Relaxed structures: amorphous Si69Y17La14 oxynitride with 60% N

A learned potential made each cell by melting and quenching, and DFT then relaxed it at 0 K.

A cell of the glass, with its volume free (La6N35O23Si28Y7), relaxed in r2SCAN+rVV10:
99
Lattice="10.8307 0 0 0 10.8307 0 0 0 10.8307" pbc="T T T"
La 0.621 8.568 0.067
O 7.791 6.057 0.17
O 5.2 10.615 0.267
N 1.597 3.433 0.468
O 7.83 1.606 0.609
N 1.869 0.519 0.659
Si 10.803 2.924 0.837
N 6.553 8.325 0.783
Si 8.129 7.498 0.876
Y 8.261 10.425 0.935
N 2.935 5.564 1.007
N 3.796 2.581 1.1
O 6.289 3.707 1.13
O 9.684 4.04 1.175
O 10.33 10.138 1.512
N 3.873 8.181 1.612
Si 0.728 0.324 1.907
Si 2.882 4.01 1.885
Si 5.156 3.026 2.061
Si 2.81 7.002 2.134
O 1.244 7.478 2.069
Si 5.468 8.129 2.143
N 0.082 1.937 2.271
La 3.841 10.762 2.302
N 8.657 7.544 2.495
La 8.186 2.83 2.694
N 5.95 6.621 2.837
O 8.036 0.382 3.01
N 4.33 4.187 2.951
O 5.652 1.93 3.13
N 1.653 4.188 3.093
N 1.384 10.196 3.132
O 5.682 9.355 3.182
Si 7.631 6.649 3.486
Si 1.101 2.669 3.584
Y 10.727 8.454 3.605
Si 4.828 5.631 3.737
N 3.266 6.401 3.717
N 2.458 1.694 3.904
N 7.94 5.063 4.02
Si 2.132 5.241 4.418
Si 1.894 0.182 4.546
Si 7.983 0.143 4.596
O 0.821 6.181 4.665
O 8.779 9.524 4.842
O 0.148 2.927 4.917
Y 4.269 2.754 5.046
N 3.275 10.083 5.035
O 8.88 1.434 5.154
N 5.455 5.146 5.26
N 7.221 7.325 5.274
Y 5.36 9.089 5.306
N 6.499 0.165 5.427
Si 7.138 5.491 5.453
O 9.746 7.284 5.528
N 0.555 0.328 5.578
Si 10.382 1.657 5.802
N 2.763 4.428 5.768
Si 8.528 8.276 5.964
Si 0.414 6.888 6.096
N 1.098 8.449 6.074
Si 2.657 9.089 6.253
O 3.079 1.813 6.667
O 6.358 2.645 6.716
Si 6.36 0.957 6.914
O 7.687 4.951 6.888
N 3.884 8.046 6.857
La 4.256 5.706 7.221
N 0.503 5.801 7.366
N 10.514 1.973 7.466
Y 1.631 3.312 7.455
N 8.774 8.906 7.49
Y 0.266 10.186 7.55
O 7.746 0.636 7.71
Si 7.022 3.764 7.837
N 2.652 10.111 7.864
N 5.143 0.573 7.98
Si 3.487 0.857 7.96
Si 3.425 8.591 8.492
Si 8.295 10.133 8.518
Si 1.225 6.335 8.748
N 8.199 3.015 8.834
N 5.82 4.47 8.836
Si 9.499 1.818 8.851
N 1.975 7.806 9.012
O 2.453 5.033 9.088
N 2.93 1.92 9.194
N 9.583 0.108 9.31
N 4.751 8.242 9.469
O 7.115 9.877 9.633
Y 9.185 4.79 9.998
La 6.03 1.923 10.058
O 10.402 2.553 10.104
N 0.405 5.913 10.226
Si 5.739 9.257 10.339
Si 1.791 5.038 10.666
La 5.435 5.85 10.727
Si 2.56 1.917 10.813
O 9.157 8.326 10.779

A cell of the glass, with its volume free (La5N34O23Si28Y7), relaxed in r2SCAN+rVV10:
97
Lattice="10.7029 0 0 0 10.7029 0 0 0 10.7029" pbc="T T T"
N 6.9 4.416 0.044
La 1.115 5.85 0.145
N 6.494 1.779 0.371
N 4.281 7.875 0.45
Si 7.221 0.275 0.707
N 8.926 0.518 1.002
O 1.865 3.515 1.043
N 2.255 9.465 1.008
La 4.569 3.541 1.136
N 7.833 6.767 1.199
Si 1.864 0.296 1.456
Y 8.634 2.852 1.52
Y 6.197 8.238 1.567
N 10.125 8.7 1.576
Si 3.129 8.266 1.758
Si 9.982 10.335 1.866
N 3.397 0.982 2.008
N 6.613 10.311 2.128
N 1.848 7.073 2.264
N 0.584 0.373 2.695
O 10.387 3.378 2.741
Si 8.116 6.281 2.786
Si 0.16 7.771 2.825
O 3.441 4.76 2.883
N 4.261 8.824 2.955
N 8.079 4.589 3.208
N 9.834 6.383 3.164
Si 3.909 10.498 3.304
N 7.539 1.933 3.402
Si 2.418 5.878 3.41
La 1.819 2.719 3.493
Si 6.817 0.423 3.587
O 7.053 7.254 3.628
Si 9.961 4.675 3.668
O 1.122 5.034 3.923
Si 7.217 3.404 4.143
O 5.249 0.22 4.237
O 5.552 3.584 4.254
N 0.318 8.642 4.255
Si 0.99 10.202 4.291
N 2.634 10.601 4.414
O 2.896 6.74 4.694
O 7.57 10.105 4.686
Y 6.03 8.474 5.033
N 9.858 4.409 5.317
N 0.279 0.279 5.625
O 1.611 2.703 5.911
Si 5.579 3.448 5.937
N 7.339 3.452 5.907
La 0.065 6.532 5.933
Si 2.915 6.91 6.309
Y 9.003 9.979 6.312
Si 0.485 1.675 6.514
N 4.771 2.035 6.529
Si 8.946 3.668 6.472
O 4.523 7.327 6.514
N 4.776 4.67 6.746
La 3.111 10.582 6.739
O 6.911 6.344 6.75
O 9.133 7.807 6.832
O 2.223 5.562 6.939
N 1.962 8.179 6.861
N 9.631 2.144 7.033
Si 5.39 6.086 7.278
N 6.913 8.843 7.398
Y 2.983 3.553 7.529
Si 7.775 7.399 7.702
Si 5.768 1.481 7.781
O 9.332 4.604 7.834
N 7.406 0.727 7.87
O 1.379 1.354 7.935
N 5.012 0.05 8.412
Si 8.933 1.321 8.418
Si 1.685 8.232 8.544
Si 6.579 10.002 8.567
O 6.015 2.854 8.657
N 9.928 10.65 8.775
O 5.193 6.469 8.85
N 2.113 9.814 8.959
Si 0.889 0.256 9.151
O 2.657 7.082 9.241
O 0.287 7.697 9.217
O 0.712 3.574 9.343
Si 9.747 3.967 9.297
N 8.03 6.905 9.256
N 8.711 2.601 9.565
O 3.204 2.689 9.638
Si 6.996 2.945 9.945
Si 4.06 6.68 9.99
Y 9.165 8.638 10.182
N 6.924 9.707 10.235
Si 1.752 2.688 10.372
Y 4.042 10.318 10.443
Si 7.981 5.764 10.541
N 9.578 4.999 10.602
O 3.605 5.282 10.643
N 1.249 1.08 10.67

A cell of the glass, with its volume free (La6N35O23Si28Y7), relaxed in r2SCAN+rVV10:
99
Lattice="10.8682 0 0 0 10.8682 0 0 0 10.8682" pbc="T T T"
Si 10.029 10.205 0.085
La 5.452 3.013 0.336
N 0.862 10.101 0.258
Y 1.372 1.472 0.438
N 4.058 10.405 0.452
N 9.509 8.693 0.797
Si 10.778 4.146 0.864
N 3.78 4.804 0.877
O 10.612 5.777 0.866
O 2.779 7.432 0.875
N 9.171 3.507 1.021
O 6.917 9.702 1.058
Si 7.935 8.323 1.225
N 9.678 0.62 1.252
Y 4.868 8.342 1.438
N 7.059 1.583 1.503
Si 8.707 2.059 1.735
N 0.924 3.385 2.008
Si 3.807 0.053 2.145
N 3.048 1.574 2.122
Si 6.755 0.083 2.215
La 0.862 8.497 2.237
O 5.957 4.614 2.282
Si 4.327 5.146 2.421
N 7.417 7.373 2.468
O 3.049 9.562 2.725
Si 2.215 2.811 2.919
Si 9.554 0.219 2.988
Si 6.559 6.039 3.037
N 5.305 10.626 3.009
N 4.88 6.627 3.11
O 7.969 10.433 3.27
N 9.318 1.873 3.43
O 3.217 4.266 3.387
O 10.541 6.86 3.649
La 9.943 4.165 3.672
N 10.563 10.05 3.813
O 7.522 5.26 4.148
O 2.176 7.561 4.214
O 5.654 2.467 4.603
N 1.795 2.62 4.572
Y 4.148 8.366 4.64
Si 0.899 6.79 4.738
Y 8.874 8.455 4.815
Si 2.503 4.083 5.047
Y 5.971 0.381 5.302
N 1.165 5.168 5.271
La 0.357 0.846 5.477
O 6.606 9.072 5.504
Si 7.847 5.33 5.813
Si 5.374 3.335 5.903
O 4.04 10.272 5.862
N 3.928 4.335 5.954
N 9.405 4.648 5.991
N 7.903 6.944 6.213
N 5.052 7.006 6.164
N 0.074 7.277 6.158
Si 10.735 5.497 6.494
N 6.66 4.312 6.556
Si 6.49 7.799 6.615
O 1.608 9.625 6.568
N 9.746 9.633 6.795
Si 4.216 5.78 6.917
O 5.255 2.017 7.024
O 2.444 1.131 7.068
Si 0.268 8.719 7.108
Si 2.993 10.434 7.088
O 9.734 1.416 7.209
O 2.764 6.545 7.195
N 7.334 0.38 7.548
Si 9.041 10.863 7.722
O 2.029 3.46 8.048
N 0.323 5.439 8.127
Si 6.351 1.612 8.186
Si 6.506 4.525 8.286
O 4.902 5.107 8.295
Si 1.585 6.658 8.296
N 6.455 8.199 8.271
Si 2.164 1.897 8.512
N 0.779 8.11 8.634
N 3.544 10.122 8.625
N 6.83 3.003 9.016
O 0.773 1.302 9.079
Si 1.342 4.443 9.15
N 7.335 5.652 9.213
La 9.42 2.47 9.291
O 5.633 0.799 9.491
Si 6.308 7.001 9.482
Y 6.979 9.877 9.536
N 9.166 10.653 9.473
N 2.24 5.83 9.659
Si 4.046 0.35 9.824
N 3.259 1.842 9.818
La 9.551 6.685 9.934
Y 2.35 8.935 10.094
N 0.448 3.587 10.236
N 4.842 7.097 10.362
O 7.384 7.758 10.612
Si 3.463 6.168 10.827

A cell of the glass, with its volume free (La6N35O23Si28Y7), relaxed in r2SCAN+rVV10:
99
Lattice="10.8721 0 0 0 10.8721 0 0 0 10.8721" pbc="T T T"
Si 0.124 0.382 0.149
N 3.469 8.876 0.11
O 10.54 1.927 0.237
Si 4.808 5.802 0.216
La 5.902 10.517 0.316
N 0.285 6.877 0.383
Si 7.384 7.311 0.442
N 1.775 0.351 0.496
N 9.395 4.596 0.882
N 7.761 8.824 1.04
N 10.145 10.433 1.325
Si 5.57 3.154 1.357
N 3.742 6.566 1.417
Y 8.763 1.539 1.492
N 5.314 4.802 1.532
Si 3.413 8.217 1.615
O 7.39 6.239 1.76
Si 7.968 4.697 1.936
Si 9.178 9.173 1.928
Si 0.573 7.096 2.023
O 4.235 2.417 2.103
N 7.136 3.153 2.274
Si 10.339 4.448 2.364
N 1.925 8.187 2.52
O 4.589 9.005 2.494
N 6.734 0.519 2.585
N 0.763 5.485 2.711
N 10.048 7.832 2.718
N 10.453 2.814 2.788
Si 4.415 5.664 2.79
La 1.148 0.119 3.115
O 8.914 4.942 3.295
Si 6.656 1.907 3.627
N 8.956 9.832 3.566
Si 3.896 2.818 3.714
N 3.385 4.506 3.658
N 5.22 6.707 3.946
Si 7.38 10.409 3.867
Si 4.998 8.467 4.025
Si 1.758 5.113 4.124
O 2.717 1.79 4.213
Si 2.061 8.101 4.299
Si 10.074 8.64 4.275
Si 0 2.826 4.38
Y 7.642 6.648 4.355
N 5.403 2.628 4.494
N 6.419 9.201 4.622
N 0.786 9.194 4.727
N 7.657 1.067 4.856
N 2.075 6.552 4.923
N 3.567 8.737 4.957
N 10.646 1.383 5.147
N 1.015 3.906 5.051
N 9.285 7.81 5.538
Si 9.118 1.119 5.82
O 7.462 5.172 5.895
Y 4.005 6.333 6.17
Y 1.906 2.203 6.478
Y 6.569 3.197 6.509
O 9.081 10.465 6.518
O 8.675 2.199 6.939
Si 9.386 8.842 6.858
Y 2.75 9.5 6.872
O 4.019 0.308 6.958
O 4.82 4.522 7.125
La 6.582 10.2 7.082
O 1.229 0.246 7.315
O 5.962 7.156 7.492
O 10.834 8.851 7.642
O 0.473 3.105 7.783
N 2.286 5.216 7.805
La 8.041 6.071 7.938
O 8.231 8.518 7.909
N 5.981 1.533 8.158
O 3.763 7.875 8.181
Si 4.312 1.243 8.313
N 3.342 2.652 8.325
Si 3.693 4.34 8.334
Si 0.507 10.181 8.39
Si 0.949 4.446 8.585
O 7.29 3.739 8.854
Si 5.326 7.806 8.855
N 10.37 5.333 8.999
O 5.833 9.331 9.055
La 9.512 2.679 9.167
O 1.766 9.486 9.185
O 10.462 0.051 9.454
Si 6.608 2.349 9.565
N 3.851 0.434 9.723
N 4.043 5.083 9.82
La 2.152 6.84 9.779
O 1.458 3.979 10.086
O 8.543 6.657 10.333
N 7.773 1.415 10.388
N 5.905 7.01 10.387
Si 2.753 10.239 10.368
Si 9.99 5.851 10.592
Y 2.947 2.48 10.666
N 5.37 2.555 10.711

A cell of the glass, with its volume free (La5N34O23Si28Y7), relaxed in r2SCAN+rVV10:
97
Lattice="10.7552 0 0 0 10.7552 0 0 0 10.7552" pbc="T T T"
N 9.972 1.781 0.127
Y 10.025 4.147 0.103
Si 3.011 6.668 0.16
N 0.535 9.863 0.314
N 1.533 7.451 0.559
Si 3.462 10.318 0.638
N 3.13 1.251 0.656
O 7.849 6.379 0.728
O 5.165 10.372 0.765
Y 6.712 8.547 0.931
Si 4.269 4.231 1.438
N 3.392 5.772 1.549
Si 1.29 8.857 1.463
Y 10 0.218 1.714
N 0.257 4.855 1.879
N 2.84 9.472 1.93
N 2.733 3.477 1.984
Si 2.447 1.828 2.116
Si 1.932 4.952 2.061
O 8.009 9.657 2.175
O 1.098 1.126 2.615
N 5.51 4.354 2.57
N 0.351 8.942 2.902
La 7.464 5.663 2.977
La 6.17 2.094 3.109
O 6.057 7.684 3.072
O 3.499 1.499 3.447
N 8.589 0.988 3.511
Si 0.184 5.018 3.585
O 1.801 5.503 3.677
Si 7.963 10.128 3.763
O 10.171 6.456 3.851
Y 4.091 5.822 4.094
Si 10.309 8.102 4.104
N 7.815 3.482 4.24
N 10.603 3.452 4.221
La 2.192 10.001 4.2
Si 9.14 2.394 4.352
Si 5.678 8.584 4.432
N 6.288 10.269 4.354
N 8.73 8.685 4.5
Si 3.277 2.302 4.937
N 4.073 8.176 4.86
N 3.336 3.965 5.245
N 5.834 4.955 5.407
N 4.979 2.01 5.542
N 8.327 5.963 5.549
O 0.426 8.422 5.497
N 1.882 1.637 5.686
Si 0.448 2.684 5.716
Si 7.444 4.504 5.656
O 6.523 8.021 5.746
Si 8.095 7.626 5.78
N 9.702 1.825 5.898
Si 5.854 0.449 5.964
Si 4.847 3.753 6.035
Si 4.008 8.688 6.528
N 4.566 10.305 6.578
O 2.338 9.134 6.694
N 7.268 0.748 6.828
O 0.509 3.917 6.754
Si 8.394 2.024 7.035
O 1.049 6.421 7
Si 1.102 8.031 6.997
N 7.865 3.681 7.098
O 8.934 7.943 7.136
Y 9.649 5.517 7.395
Y 2.894 0.683 7.646
O 4.57 3.957 7.621
N 4.238 7.662 7.809
Y 2.305 4.461 7.904
La 8.824 9.905 8.356
N 9.112 1.706 8.563
N 0.796 0.436 8.653
N 0.743 8.403 8.668
O 7.763 6.13 8.822
O 2.841 2.466 8.9
La 6.27 4.474 9.059
O 0.489 3.357 9.246
Si 4.32 8.522 9.197
Si 10.728 1.792 9.279
O 4.93 1.228 9.385
O 5.786 9.381 9.356
N 2.269 5.927 9.57
Si 1.256 9.822 9.565
N 10.126 6.195 9.734
N 3.09 9.732 9.733
Si 0.886 6.97 9.757
Si 8.578 6.829 10.04
Si 5.897 0.119 10.066
O 8.346 8.431 10.132
Si 8.405 1.818 10.152
Si 3.822 2.255 10.162
N 7.458 0.468 10.402
O 7.854 3.326 10.507
O 4.433 7.515 10.56
N 4.651 3.6 10.698

A cell of the glass, with its volume free (La6N35O23Si28Y7), relaxed in r2SCAN+rVV10:
99
Lattice="10.8811 0 0 0 10.8811 0 0 0 10.8811" pbc="T T T"
Si 0.686 4.431 0.061
O 7.92 2.87 0.407
N 10.198 9.832 0.372
Si 8.627 10.062 0.859
N 4.362 4.119 0.967
N 5.773 1.575 1.123
Si 4.179 5.803 1.117
Si 0.776 9.878 1.18
N 7.785 8.54 1.357
N 2.69 6.388 1.491
N 0.695 3.815 1.641
La 9.704 6.986 1.635
O 1.023 8.31 1.803
Si 8.071 3.466 1.968
Si 5.235 2.998 2.051
N 1.2 0.241 2.205
Y 2.21 2.217 2.159
O 5.283 6.37 2.18
N 8.981 4.865 2.411
O 5.044 8.841 2.355
N 8.244 10.69 2.428
N 9.237 2.421 2.742
N 6.593 3.671 2.741
Si 1.903 7.187 2.739
Si 10.327 3.801 2.831
Si 7.933 9.073 2.999
La 5.47 0.035 3.183
N 4.217 2.277 3.217
Si 4.731 7.52 3.304
Si 8.915 0.958 3.461
N 0.674 6.455 3.609
N 3.105 7.833 3.739
O 9.15 8.232 3.651
Si 0.938 0.2 3.901
O 10.199 0.342 4.216
O 6.811 9.156 4.154
O 1.818 1.511 4.389
Y 6.988 5.108 4.372
O 7.575 0.958 4.487
N 0.049 3.813 4.478
N 1.279 9.65 4.64
Si 0.967 5.305 4.823
N 5.264 6.724 4.778
Si 2.68 8.858 5.044
Y 10.541 8.197 5.313
N 2.64 4.954 5.433
La 3.669 2.523 5.453
N 4.032 9.696 5.679
Si 9.905 3.328 5.832
Si 4.228 5.728 5.844
O 5.317 4.405 5.903
N 8.551 4.404 5.966
Si 7.833 1.006 6.121
O 9.232 1.866 6.056
N 0.086 5.937 6.174
O 1.944 7.859 6.223
La 6.372 8.45 6.311
N 8.384 7.163 6.621
Si 9.367 5.734 6.687
N 6.394 1.663 6.766
O 8.158 10.451 6.812
O 10.858 3.335 7.265
O 0.05 9.336 7.385
Si 3.958 10.022 7.351
N 3.962 6.336 7.452
O 3.905 0.893 7.624
Y 1.792 5.354 7.644
Si 1.425 8.508 7.658
Y 6.769 3.673 7.885
Si 5.637 0.783 8.011
N 5.548 9.947 8.062
N 2.699 9.403 8.277
N 9.332 5.565 8.418
Si 8.094 6.838 8.382
O 8.516 2.704 8.649
Si 10.109 2.659 8.648
O 10.578 1.09 8.704
N 6.483 6.503 8.712
N 0.959 7.217 8.669
Y 9.306 10.113 8.722
Si 4.895 5.898 8.81
N 4.695 4.205 9.023
La 1.856 0.521 9.302
Si 10.3 6.706 9.335
N 8.972 7.881 9.442
N 5.882 1.615 9.49
O 0.01 3.347 9.894
O 2.223 4.497 10.113
Si 3.7 3.662 10.29
O 4.359 6.574 10.387
N 7.77 10.87 10.513
N 3.271 2.019 10.608
Y 2.152 7.607 10.575
La 6.035 8.7 10.59
Si 4.702 1.101 10.724
N 0.085 6.006 10.739
Si 7.1 1.535 10.767
O 1.87 9.75 10.845
O 4.497 10.398 10.788
